Relaxed surfaces of TlK2In9Ga6O24 (C2/m)

Miller indices refer to the conventional cell with roughly a = 5.7 Å, b = 9.9 Å, c = 18.5 Å, beta = 95.9°. A slab's termination, or an adsorbate's site, needn't be the most stable one. Unless it was free, the lattice is the bulk crystal's, which may come from another functional.

A (13-1) slab (24 Ga, 36 In, 8 K, 96 O and 4 Tl atoms), relaxed in r2SCAN with the first 72 atoms held:
168
Lattice="9.9088 0 0 3.3028 18.547 0 0 0 27.5023" pbc="T T F"
O 1.651 7.81 11.491
O 4.954 7.811 11.491
O 8.257 7.81 11.491
Ga 1.651 5.841 11.695
Ga 4.954 5.842 11.694
Ga 8.258 5.841 11.694
In 3.303 15.058 11.699
In 6.608 15.058 11.701
In 9.908 15.058 11.701
O 1.651 3.872 11.898
O 4.954 3.869 11.898
O 8.257 3.872 11.898
In 3.303 8.979 12.329
In 6.606 8.979 12.328
In 9.909 8.979 12.328
K 4.954 18.253 12.328
Tl 8.257 18.253 12.328
K 11.56 18.253 12.329
O 4.954 14.087 12.759
O 8.258 14.09 12.759
O 11.56 14.087 12.759
In 3.304 2.901 12.956
In 6.604 2.901 12.956
In 9.909 2.901 12.958
Ga 4.954 12.118 12.963
Ga 8.258 12.117 12.963
Ga 11.56 12.118 12.962
O 4.954 10.149 13.166
O 8.257 10.148 13.166
O 11.56 10.149 13.166
O 3.303 16.381 13.471
O 6.597 16.383 13.485
O 9.918 16.383 13.486
O 1.651 6.037 13.592
O 4.955 6.036 13.59
O 8.257 6.037 13.591
O 3.302 12.217 13.912
O 6.607 12.216 13.91
O 9.909 12.216 13.911
O 1.66 1.87 14.017
O 4.954 1.872 14.032
O 8.248 1.87 14.017
O 3.303 8.104 14.336
O 6.606 8.104 14.336
O 9.909 8.105 14.336
Ga 3.303 6.135 14.539
Ga 6.606 6.135 14.54
Ga 9.908 6.136 14.539
In 4.953 15.352 14.546
In 8.257 15.352 14.544
In 11.562 15.352 14.546
O 3.303 4.166 14.743
O 6.606 4.166 14.743
O 9.908 4.163 14.743
Tl 0 0 15.174
K 3.303 0 15.174
K 6.606 0 15.174
In 1.651 9.273 15.174
In 4.954 9.273 15.174
In 8.257 9.274 15.174
O 3.303 14.384 15.604
O 6.606 14.381 15.604
O 9.909 14.381 15.605
In 1.65 3.195 15.801
In 4.954 3.195 15.804
In 8.258 3.195 15.801
Ga 3.303 12.411 15.808
Ga 6.606 12.412 15.807
Ga 9.908 12.412 15.808
O 3.303 10.442 16.012
O 6.606 10.443 16.011
O 9.909 10.443 16.012
Tl 11.547 16.652 6.343
K 3.213 3.669 6.758
O 9.993 15.415 7.653
O 3.192 15.452 7.657
O 6.618 15.577 7.784
O 1.749 5.202 8.315
O 10.022 8.012 8.281
O 4.763 5.042 8.42
In 8.262 14.582 8.537
In 4.942 14.669 8.541
O 8.324 5.713 8.562
O 6.387 7.415 8.577
O 3.294 7.753 8.604
In 11.555 14.487 8.696
O 3.308 2.238 8.835
K 6.908 17.886 8.785
Ga 6.522 5.337 8.928
Ga 3.28 5.938 8.925
Ga 9.976 5.073 8.967
O 6.597 13.148 9.032
O 9.922 3.207 9.076
O 6.676 3.38 9.078
O 9.886 13.142 9.12
O 3.35 13.181 9.089
In 8.275 7.866 9.226
In 4.988 8.601 9.471
In 1.597 8.664 9.455
In 4.946 2.658 10.072
O 6.558 9.882 10.141
Ga 6.61 11.728 10.142
In 1.696 2.47 10.168
In 8.252 2.566 10.183
O 3.307 9.935 10.164
Ga 9.899 11.733 10.239
Ga 3.333 11.785 10.219
O 9.997 9.93 10.346
O 8.254 15.621 10.474
O 11.559 15.625 10.525
O 4.959 15.677 10.505
O 6.594 5.746 10.829
O 3.299 5.758 10.814
O 9.93 5.769 10.776
O 4.977 12.002 11.111
O 8.226 11.993 11.108
O 11.597 12.062 11.104
O 9.913 1.52 11.234
O 6.576 1.555 11.184
O 3.32 1.491 11.372
O 4.937 16.762 16.13
O 8.253 16.733 16.268
O 11.59 16.698 16.319
O 6.569 6.191 16.398
O 3.281 6.251 16.391
O 9.94 6.26 16.394
O 4.958 12.495 16.688
O 8.236 12.483 16.726
O 11.572 12.507 16.673
O 3.298 2.576 16.997
O 6.608 2.628 16.978
O 9.912 2.632 17.028
O 8.169 8.323 17.156
Ga 4.925 6.468 17.283
Ga 8.267 6.52 17.263
O 4.95 8.318 17.339
In 9.914 15.687 17.319
In 6.561 15.783 17.335
Ga 1.647 6.525 17.36
O 1.699 8.371 17.361
In 3.311 15.594 17.43
In 6.66 9.589 18.047
In 3.27 9.652 18.031
In 9.891 10.387 18.276
O 4.907 5.072 18.413
O 8.28 5.111 18.383
O 11.49 14.873 18.425
O 8.244 15.046 18.427
O 1.66 5.105 18.47
Ga 8.19 13.18 18.535
Ga 4.978 12.315 18.577
Ga 11.644 12.916 18.574
K 1.349 0.366 18.717
O 4.949 16.015 18.667
In 6.611 3.766 18.806
O 4.963 10.5 18.898
O 11.779 10.838 18.926
O 9.842 12.54 18.94
In 3.315 3.584 18.961
In 9.904 3.671 18.966
O 3.494 13.211 19.082
O 8.144 10.241 19.221
O 6.508 13.051 19.187
O 1.639 2.676 19.718
O 5.065 2.801 19.846
O 8.173 2.838 19.849
K 5.044 14.584 20.744
Tl 6.619 1.601 21.16

A (10-1) slab (24 Ga, 36 In, 8 K, 96 O and 4 Tl atoms), relaxed in r2SCAN with the first 66 atoms held:
168
Lattice="9.9089 0 0 0 18.8388 0 0 0 28.9366" pbc="T T F"
O 1.652 4.68 12.22
O 4.954 4.678 12.22
O 8.257 4.68 12.22
O 0 17.289 12.545
O 3.294 17.286 12.53
O 6.615 17.286 12.53
O 0 6.812 12.753
O 3.304 6.811 12.753
O 6.605 6.811 12.753
K 1.651 0.579 13.068
Tl 4.954 0.579 13.068
K 8.258 0.579 13.068
In 1.652 9.998 13.068
In 4.954 9.998 13.068
In 8.257 9.998 13.068
O 0 13.185 13.382
O 3.304 13.185 13.383
O 6.605 13.185 13.383
O 0 2.708 13.591
O 3.294 2.711 13.605
O 6.615 2.711 13.605
O 1.652 15.316 13.916
O 4.954 15.319 13.915
O 8.257 15.316 13.916
O 0 9.138 14.219
O 3.303 9.137 14.22
O 6.606 9.137 14.22
In 1.65 4.014 14.305
In 4.954 4.013 14.303
In 8.259 4.014 14.305
Ga 1.652 13.377 14.316
Ga 4.954 13.377 14.317
Ga 8.257 13.377 14.316
Ga 0 7.199 14.619
Ga 3.303 7.198 14.62
Ga 6.606 7.198 14.62
In 0 16.562 14.634
In 3.304 16.562 14.631
In 6.605 16.562 14.631
O 1.652 11.439 14.717
O 4.954 11.438 14.717
O 8.257 11.439 14.717
O 0 5.257 15.021
O 3.303 5.259 15.021
O 6.606 5.259 15.021
O 1.66 17.865 15.331
O 4.954 17.868 15.346
O 8.249 17.865 15.331
O 1.65 7.391 15.554
O 4.954 7.391 15.554
O 8.259 7.391 15.554
Tl 0 1.158 15.869
K 3.303 1.158 15.869
K 6.606 1.158 15.869
In 0 10.578 15.869
In 3.303 10.578 15.869
In 6.606 10.578 15.869
O 1.65 13.764 16.184
O 4.954 13.764 16.184
O 8.259 13.764 16.184
O 1.66 3.29 16.407
O 4.954 3.287 16.392
O 8.249 3.29 16.407
O 0 15.898 16.717
O 3.303 15.896 16.717
O 6.606 15.896 16.717
O 1.774 14.707 7.787
O 8.135 14.707 7.787
O 4.954 13.963 8.588
In 0 14.565 8.648
Tl 0 17.833 8.632
In 3.304 15.238 8.996
In 6.605 15.238 8.996
O 1.598 9.763 9.1
O 8.311 9.763 9.1
O 4.954 10.096 9.111
O 0 12.381 9.219
Ga 4.954 12.109 9.267
O 3.118 12.402 9.478
O 6.791 12.402 9.478
Ga 1.583 11.509 9.587
Ga 8.326 11.509 9.587
O 4.954 16.605 9.618
K 3.194 0.13 9.683
K 6.715 0.13 9.683
O 1.798 16.821 9.773
O 8.111 16.821 9.773
In 3.356 8.923 9.942
In 6.553 8.923 9.942
In 0 8.647 9.998
O 1.709 7.379 10.337
O 8.2 7.379 10.337
O 4.954 7.493 10.351
O 1.69 2.217 10.816
O 4.954 2.225 10.772
O 8.219 2.217 10.816
O 0 14.733 10.921
O 3.248 14.764 11.135
O 6.661 14.764 11.135
O 4.954 12.206 11.319
In 0 3.188 11.507
In 3.306 3.261 11.546
In 6.603 3.261 11.546
O 1.571 12.045 11.48
O 8.338 12.045 11.48
Ga 3.268 12.936 11.486
Ga 6.641 12.936 11.486
Ga 0 13.018 11.57
O 0 9.779 11.728
In 1.626 16.124 11.726
In 4.954 16.069 11.744
In 8.283 16.124 11.726
O 3.299 9.901 11.759
O 6.61 9.901 11.759
Ga 1.658 6.481 11.898
Ga 4.954 6.507 11.886
Ga 8.251 6.481 11.898
Ga 3.297 14.095 17.039
Ga 6.612 14.095 17.039
Ga 0 14.069 17.051
In 0 4.507 17.192
In 3.329 4.452 17.211
In 6.58 4.452 17.211
O 1.656 10.675 17.178
O 8.253 10.675 17.178
O 4.954 10.797 17.208
Ga 4.954 7.558 17.367
In 1.648 17.315 17.39
In 8.261 17.315 17.39
In 4.954 17.388 17.43
Ga 1.686 7.64 17.45
Ga 8.223 7.64 17.45
O 3.384 8.531 17.456
O 6.525 8.531 17.456
O 0 8.37 17.618
O 1.707 5.812 17.802
O 8.202 5.812 17.802
O 4.954 5.843 18.016
O 3.265 18.359 18.12
O 6.644 18.359 18.12
O 0 18.351 18.164
O 0 13.083 18.586
O 3.245 13.197 18.6
O 6.664 13.197 18.6
In 4.954 11.929 18.939
In 1.598 11.653 18.995
In 8.311 11.653 18.995
O 3.156 3.755 19.164
O 6.753 3.755 19.164
K 1.761 1.607 19.254
K 8.148 1.607 19.254
O 0 3.971 19.319
Ga 3.372 9.067 19.349
Ga 6.537 9.067 19.349
O 1.837 8.174 19.459
O 8.072 8.174 19.459
O 4.954 8.195 19.718
Ga 0 8.467 19.67
O 0 10.48 19.825
O 3.357 10.813 19.837
O 6.552 10.813 19.837
In 1.65 5.338 19.941
In 8.258 5.338 19.941
Tl 4.954 2.743 20.305
In 4.954 6.011 20.289
O 0 6.613 20.349
O 3.18 5.868 21.15
O 6.729 5.868 21.15

A (110) slab (18 Ga, 27 In, 6 K, 72 O and 3 Tl atoms), relaxed in r2SCAN with the first 54 atoms held:
126
Lattice="5.7209 0 0 -0.9535 18.5225 0 0 0 30.1792" pbc="T T F"
O 4.767 10.113 11.988
O 2.86 12.085 12.166
Ga 4.767 12.085 12.165
O 4.767 14.057 12.342
In 0.954 15.127 12.439
O 2.865 16.257 12.53
K 4.767 18.228 12.715
O 1.902 1.678 12.882
In 3.813 2.806 12.993
O 0 3.877 13.088
Ga 0 5.849 13.265
O 1.907 5.848 13.265
O 0 7.82 13.441
In 3.814 8.893 13.537
O 1.907 9.965 13.633
O 0.001 11.938 13.809
Ga 1.907 11.936 13.81
O 1.907 13.912 13.987
In 3.812 14.98 14.082
O -0.01 16.109 14.183
Tl 1.907 18.081 14.36
O 4.777 1.53 14.536
In 0.955 2.659 14.637
O 2.86 3.727 14.732
Ga 2.86 5.703 14.909
O 4.766 5.701 14.91
O 2.86 7.674 15.086
In 0.953 8.746 15.182
O 4.767 9.819 15.278
O 2.86 11.791 15.455
Ga 4.768 11.79 15.454
O 4.767 13.762 15.631
In 0.954 14.833 15.726
O 2.865 15.961 15.837
K 4.767 17.933 16.005
O 1.902 1.382 16.189
In 3.813 2.512 16.28
O 0 3.582 16.378
Ga 0 5.554 16.554
O 1.908 5.554 16.554
O 0 7.526 16.731
In 3.814 8.599 16.827
O 1.907 9.671 16.923
O -0.001 11.644 17.1
Ga 1.906 11.643 17.099
O 1.907 13.615 17.276
In 3.815 14.685 17.374
O 0.005 15.816 17.465
K 1.907 17.786 17.649
O 4.762 1.236 17.817
In 0.952 2.364 17.928
O 2.86 3.435 18.023
Ga 2.86 5.407 18.2
O 4.767 5.406 18.199
K 3.154 1.084 6.912
O 1.668 5.443 7.274
O 4.978 2.529 7.861
In 0.85 3.82 8.08
O -0.153 13.896 8.225
O 2.662 8.314 8.355
Ga 2.599 6.462 8.464
O 5.003 10.502 8.518
In 0.944 9.372 8.676
O 4.181 5.63 8.856
Ga 4.868 12.369 8.945
Tl 0.146 0.585 9.044
O 2.132 2.351 9.009
O 3.074 12.445 9.088
In 1.087 15.159 9.16
O 2.723 16.388 9.203
In 3.909 3.372 9.627
O 0.115 4.193 10.006
O -0.174 8.103 9.993
Ga -0.194 6.161 10.074
O 1.708 6.198 10.12
In 3.803 9.322 10.127
O 1.906 10.241 10.33
Ga 1.983 12.259 10.533
O 0.083 12.248 10.595
O -0.033 16.255 10.721
O 1.973 14.192 10.805
In 3.783 15.344 10.784
K 1.934 18.284 10.819
O 4.874 1.784 11.039
In 0.993 2.974 11.427
O 2.893 3.986 11.409
Ga 2.8 6.081 11.645
O 4.675 6.018 11.726
O 2.847 8.035 11.732
In 0.945 9.067 11.93
O 2.863 7.383 18.412
In 0.97 8.448 18.498
O 4.797 9.464 18.606
O 2.944 11.417 18.623
Ga 4.814 11.511 18.746
O 4.742 13.492 18.93
In 0.919 14.608 19.023
O 2.852 15.752 19.073
O -0.043 3.3 19.501
In 3.862 2.197 19.586
O 1.964 1.32 19.756
O 1.797 5.232 19.752
Tl -0.813 17.684 19.813
Ga -0.104 5.26 19.854
O -0.049 7.214 20.111
O 0.184 11.333 20.244
In 3.85 8.307 20.276
O 2.007 9.347 20.261
Ga 2.08 11.38 20.304
O 1.953 13.327 20.332
In 3.732 14.488 20.652
O -0.05 15.265 20.95
O 4.889 1.15 21.182
O 4.449 4.78 21.177
In 0.759 2.465 21.252
Ga 2.708 5.174 21.434
In 0.996 8.167 21.716
O 3.26 11.504 21.673
O 2.666 7.025 21.826
Ga 4.999 11.144 21.921
O 5.033 9.241 22.015
K 2.25 17.628 22.145
In 1.123 13.892 22.224
O 1.863 3.777 22.257
O 2.722 15.13 22.378
O 0.136 12.334 22.977

A (11-1) slab (18 Ga, 27 In, 6 K, 72 O and 3 Tl atoms), relaxed in r2SCAN:
126
Lattice="5.7209 0 0 1.9068 18.742 0 0 0 31.1012" pbc="T T F"
O 5.521 15.784 7.658
O 2.196 13.607 7.897
In 3.878 14.704 8.025
K 4.611 18.11 8.259
O 2.121 10.067 8.628
Ga 1.864 11.93 8.67
O 5.784 11.978 8.697
O 4.458 4.762 9.036
O 5.453 7.868 9.169
In 3.759 9.007 9.151
O 2.795 16.257 9.185
In 6.666 15.13 9.326
Ga 5.366 6.108 9.836
O 4.784 14.187 9.871
In 3.72 3.334 10.232
O 2.905 12.259 10.221
Ga 4.796 12.25 10.196
O 2.066 2.156 10.318
Tl 7.528 18.32 10.262
O 1.232 5.49 10.462
O 4.732 10.275 10.538
In 6.596 9.258 10.584
O 2.644 8.137 10.751
O 5.705 16.747 10.797
In 3.776 15.616 11.107
O 1.852 14.543 11.27
Ga 2.625 6.267 11.435
O 4.507 6.437 11.495
O 4.909 2.4 11.801
In 1.053 3.437 11.762
Ga 1.897 12.594 11.755
O 5.738 12.556 11.81
O 2.948 4.412 11.891
K 2.848 0.349 12.044
O 1.888 10.589 12.058
In 3.766 9.541 12.354
O 2.773 17.113 12.373
O 5.684 8.558 12.51
In 6.609 15.932 12.677
O 4.703 14.901 12.925
Ga 5.654 6.61 12.972
O 1.819 6.69 13.077
O 5.769 4.668 13.321
O 2.848 12.931 13.334
Ga 4.741 12.918 13.346
In 3.903 3.591 13.542
K 5.718 0.597 13.748
O 1.961 2.499 13.656
O 4.731 10.969 13.73
In 6.651 9.909 13.921
O 5.66 17.379 14.084
O 2.853 8.862 14.177
In 3.761 16.296 14.324
O 1.871 15.238 14.51
Ga 2.859 6.902 14.602
O 4.749 6.923 14.606
Ga 1.89 13.256 14.928
O 5.72 13.274 14.905
O 2.913 4.951 14.973
In 1.027 3.896 15.126
O 4.852 2.778 15.343
O 1.884 11.308 15.321
Tl 2.86 0.873 15.551
In 3.814 10.244 15.551
O 5.744 9.181 15.78
O 2.775 17.711 15.758
In 6.6 16.592 15.975
O 4.714 15.537 16.128
O 1.908 7.215 16.196
Ga 5.738 7.232 16.173
O 2.878 13.565 16.495
Ga 4.769 13.586 16.499
O 5.756 5.25 16.591
In 3.867 4.192 16.777
O 4.774 11.626 16.924
O 1.967 3.109 17.018
In 6.697 10.579 17.181
K 5.723 1.149 17.354
O 2.896 9.519 17.371
O 5.666 17.989 17.445
In 3.724 16.898 17.559
Ga 2.887 7.57 17.755
O 4.779 7.557 17.767
O 1.858 15.821 17.78
O 5.809 13.798 18.024
Ga 1.974 13.878 18.129
O 2.925 5.587 18.176
In 1.018 4.556 18.424
O 1.944 11.931 18.592
O 4.854 3.375 18.728
In 3.861 10.948 18.747
O 5.74 9.899 19.044
K 2.873 1.397 19.057
O 4.68 16.077 19.21
O 1.89 7.933 19.291
Ga 5.731 7.895 19.346
In 6.575 17.051 19.34
O 2.719 18.088 19.3
O 3.121 14.051 19.606
Ga 5.002 14.221 19.666
O 5.775 5.945 19.831
In 3.852 4.872 19.994
O 1.923 3.741 20.304
O 4.984 12.351 20.35
In 6.753 11.23 20.518
O 2.895 10.213 20.563
O 6.396 14.999 20.639
Tl 5.821 2.168 20.839
O 5.562 18.333 20.784
Ga 2.831 8.238 20.905
O 4.723 8.229 20.88
In 3.907 17.154 20.87
O 2.844 6.301 21.23
Ga 2.261 14.381 21.265
In 0.962 5.358 21.775
O 4.833 4.231 21.916
O 2.175 12.62 21.933
In 3.869 11.481 21.95
O 3.17 15.726 22.065
O 1.844 8.51 22.405
Ga 5.763 8.558 22.431
O 5.506 10.421 22.473
K 3.017 2.378 22.842
In 3.75 5.784 23.076
O 5.432 6.881 23.204
O 2.106 4.704 23.443

A (20-1) slab (24 Ga, 36 In, 8 K, 96 O and 4 Tl atoms), relaxed in r2SCAN with the first 63 atoms held:
168
Lattice="9.9089 0 0 -4.9545 18.4733 0 0 0 28.2545" pbc="T T F"
O -1.65 6.208 11.904
O 1.65 6.208 11.904
O 4.954 6.208 11.905
O 1.66 2.026 12.125
O 4.954 2.025 12.11
O 8.249 2.026 12.125
In -3.304 15.413 12.383
In 0 15.414 12.386
In 3.304 15.413 12.383
In 0 9.31 12.699
In 3.303 9.31 12.699
In 6.606 9.31 12.699
In 0 3.207 13.012
In 3.304 3.207 13.015
In 6.605 3.207 13.015
O -1.66 16.595 13.272
O 1.66 16.595 13.272
O 4.954 16.596 13.287
O -1.65 12.413 13.494
O 1.65 12.413 13.494
O 4.954 12.413 13.493
O -1.652 8.284 13.707
O 1.652 8.284 13.707
O 4.954 8.285 13.707
Ga -1.652 6.307 13.809
Ga 1.652 6.307 13.809
Ga 4.954 6.308 13.808
O 1.652 4.33 13.911
O 4.954 4.327 13.911
O 8.257 4.33 13.911
K 1.651 0.148 14.127
Tl 4.954 0.148 14.127
K 8.258 0.148 14.127
O -3.303 14.438 14.344
O 0 14.441 14.344
O 3.303 14.438 14.344
Ga -3.303 12.461 14.445
Ga 0 12.46 14.446
Ga 3.303 12.461 14.445
O 0 10.484 14.548
O 3.303 10.484 14.548
O 6.606 10.484 14.548
O 0 6.356 14.761
O 3.304 6.356 14.761
O 6.605 6.356 14.761
O 0 2.173 14.967
O 3.294 2.174 14.982
O 6.615 2.174 14.982
In -1.65 15.561 15.24
In 1.65 15.561 15.24
In 4.954 15.561 15.242
In -1.652 9.458 15.556
In 1.652 9.458 15.556
In 4.954 9.458 15.556
In 1.65 3.355 15.871
In 4.954 3.355 15.869
In 8.259 3.355 15.871
O -3.294 16.743 16.129
O 0 16.743 16.144
O 3.294 16.743 16.129
O 0 12.56 16.35
O -3.304 12.56 16.35
O 3.304 12.56 16.35
Tl 4.955 1.212 7.483
O -3.261 15.166 8.2
O 3.261 15.167 8.2
K -3.057 17.807 8.153
K 3.058 17.809 8.152
O 0 13.746 8.519
O 3.344 9.714 8.736
O 6.565 9.714 8.736
O 0 10.019 8.775
O 0 1.834 9.095
O 3.392 1.776 9.184
O 6.518 1.776 9.184
Ga 0 11.891 9.195
O 4.955 12.313 9.393
In -1.629 14.756 9.351
In 1.629 14.757 9.351
In 4.954 15.166 9.417
In 4.954 8.465 9.471
In -1.61 8.707 9.469
In 1.61 8.707 9.469
Ga 3.389 11.365 9.478
Ga 6.52 11.365 9.478
O -1.872 12.337 9.454
O 1.872 12.337 9.454
O 3.248 7.16 9.61
O 6.661 7.16 9.61
O 0 7.269 9.639
In 1.617 2.698 10.106
In 8.292 2.698 10.106
In 4.955 2.862 10.193
O 0 16.123 10.17
O -3.413 16.498 10.539
O 3.413 16.498 10.539
O 0 4.132 10.768
O 3.272 4.117 10.753
O 6.637 4.118 10.752
Ga 0 5.979 10.951
Ga 3.285 5.964 10.971
Ga 6.624 5.964 10.971
K -1.583 18.26 11.147
K 1.583 18.26 11.146
O 0 11.802 11.199
Tl 4.954 18.158 11.205
O 4.954 9.343 11.337
O -1.642 9.479 11.385
O 1.642 9.478 11.385
O 3.35 11.546 11.443
O 6.558 11.546 11.443
O 4.954 14.271 11.405
O -1.7 14.268 11.466
O 1.7 14.269 11.466
Ga -1.686 12.397 11.612
Ga 1.686 12.397 11.612
Ga 4.954 12.447 11.646
O 0 8.623 16.58
O 3.304 8.624 16.583
O 6.605 8.624 16.583
O 0 4.519 16.682
O 3.299 4.514 16.675
O 6.61 4.515 16.675
Ga 0 6.467 16.68
Ga 3.304 6.464 16.681
Ga 6.605 6.464 16.681
Ga -1.653 12.631 17.235
Ga 1.653 12.632 17.235
Ga 4.954 12.641 17.244
O -1.649 14.465 17.423
O 1.649 14.465 17.422
O -1.653 6.628 17.503
O 1.653 6.628 17.503
O 4.954 6.619 17.506
O 4.955 14.478 17.455
K 3.323 0.406 17.559
K 6.586 0.406 17.562
Tl 0 0.498 17.565
O 4.955 2.444 17.846
O 1.64 2.43 17.862
O 8.268 2.43 17.862
O -1.651 10.923 17.868
O 1.651 10.924 17.869
O 4.955 10.938 17.89
In 0 15.841 18.194
In -3.303 15.893 18.165
In 3.303 15.893 18.165
In 0 9.539 18.602
In 3.304 9.541 18.608
In 6.606 9.54 18.608
In 0 3.748 18.724
In 3.315 3.714 18.711
In 6.594 3.715 18.711
O 4.955 16.811 18.945
O -1.646 16.739 18.969
O 1.646 16.738 18.97
O -1.649 8.712 19.434
O 1.65 8.712 19.433
O 4.954 8.71 19.43
O 1.667 4.621 19.545
O 8.242 4.621 19.546
O 4.954 4.624 19.559
Ga -1.659 6.636 19.56
Ga 1.66 6.636 19.56
Ga 4.954 6.627 19.573
O 0 6.694 20.191
O 3.304 6.729 20.222
O 6.605 6.729 20.22

A (010) slab (18 Ga, 27 In, 6 K, 72 O and 3 Tl atoms), relaxed in r2SCAN:
126
Lattice="5.7208 0 0 -1.9071 18.4487 0 0 0 28.7892" pbc="T T F"
O 1.228 5.007 6.932
O 2.585 13.442 6.932
K 0 0 7.177
O 0.242 8.077 7.64
O 3.572 10.372 7.64
O 3.689 2.165 7.752
In 2.058 3.418 7.818
In 1.756 15.031 7.818
O 0.124 16.283 7.752
Ga 0.324 6.215 7.942
In 1.907 9.224 7.857
Ga 3.49 12.233 7.942
O 4.419 5.563 8.396
O -0.605 12.886 8.396
Tl 2.86 0 9.035
O 0.815 2.144 9.094
O 2.999 16.304 9.094
O 2.991 8.097 9.301
In -0.954 9.224 9.288
O 0.822 10.352 9.301
In 4.684 3.17 9.401
In -0.87 15.278 9.401
Ga 3.077 6.099 9.555
O 1.195 6.202 9.63
O 2.618 12.247 9.63
Ga 0.737 12.35 9.555
O 2.803 4.151 9.654
O 1.011 14.297 9.654
K 0 0 10.877
O 0.032 8.192 11.014
O 3.782 10.257 11.014
O 3.783 1.936 11.075
In 1.85 3.046 11.124
O -0.027 4.148 11.076
Ga 0.069 6.155 11.119
In 1.907 9.224 11.084
Ga 3.745 12.293 11.119
O 3.84 14.3 11.076
In 1.964 15.402 11.124
O 0.031 16.512 11.075
O 3.912 6.211 11.234
O -0.098 12.238 11.234
K 2.86 0 12.672
O 0.903 1.932 12.703
In 4.709 3.084 12.73
O 2.85 8.156 12.738
In -0.954 9.224 12.709
O 0.964 10.293 12.738
In -0.895 15.365 12.73
O 2.911 16.517 12.703
O 2.816 4.164 12.758
O 0.964 6.165 12.775
Ga 2.862 6.156 12.777
Ga 0.952 12.293 12.777
O 2.85 12.283 12.775
O 0.997 14.285 12.758
Tl 0 0 14.395
O 3.755 1.959 14.395
In 1.863 3.091 14.395
O -0.036 4.15 14.395
Ga -0.012 6.164 14.395
O 3.816 6.158 14.395
O -0.018 8.15 14.395
In 1.907 9.224 14.395
O 3.832 10.299 14.395
O -0.002 12.291 14.395
Ga 3.825 12.285 14.395
O 3.85 14.299 14.395
In 1.951 15.357 14.395
O 0.059 16.49 14.395
O 2.816 4.164 16.032
O 0.964 6.165 16.014
Ga 2.862 6.156 16.013
Ga 0.952 12.293 16.013
O 2.85 12.283 16.014
O 0.997 14.285 16.032
K 2.86 0 16.118
O 0.903 1.932 16.087
In 4.709 3.084 16.059
O 2.85 8.156 16.051
In -0.954 9.224 16.081
O 0.964 10.293 16.051
In -0.895 15.365 16.059
O 2.911 16.517 16.087
O 3.912 6.211 17.556
O -0.098 12.238 17.556
O 3.783 1.936 17.714
In 1.85 3.046 17.665
O -0.027 4.148 17.713
Ga 0.069 6.155 17.671
In 1.907 9.224 17.706
Ga 3.745 12.293 17.671
O 3.84 14.3 17.713
In 1.964 15.402 17.665
O 0.031 16.512 17.714
O 0.032 8.192 17.775
O 3.782 10.257 17.775
K 0 0 17.912
O 2.803 4.151 19.135
O 1.011 14.297 19.135
Ga 3.077 6.099 19.234
O 1.195 6.202 19.159
O 2.618 12.247 19.159
Ga 0.737 12.35 19.234
In 4.684 3.17 19.388
In -0.87 15.278 19.388
O 2.991 8.097 19.489
In -0.954 9.224 19.501
O 0.822 10.352 19.489
O 0.815 2.144 19.695
O 2.999 16.304 19.695
Tl 2.86 0 19.754
O 4.419 5.563 20.393
O -0.605 12.886 20.393
Ga 0.324 6.215 20.847
Ga 3.49 12.233 20.847
In 1.907 9.224 20.933
O 3.689 2.165 21.037
In 2.058 3.418 20.971
In 1.756 15.031 20.971
O 0.124 16.283 21.037
O 0.242 8.077 21.149
O 3.572 10.372 21.149
K 0 0 21.612
O 1.228 5.007 21.857
O 2.585 13.442 21.857
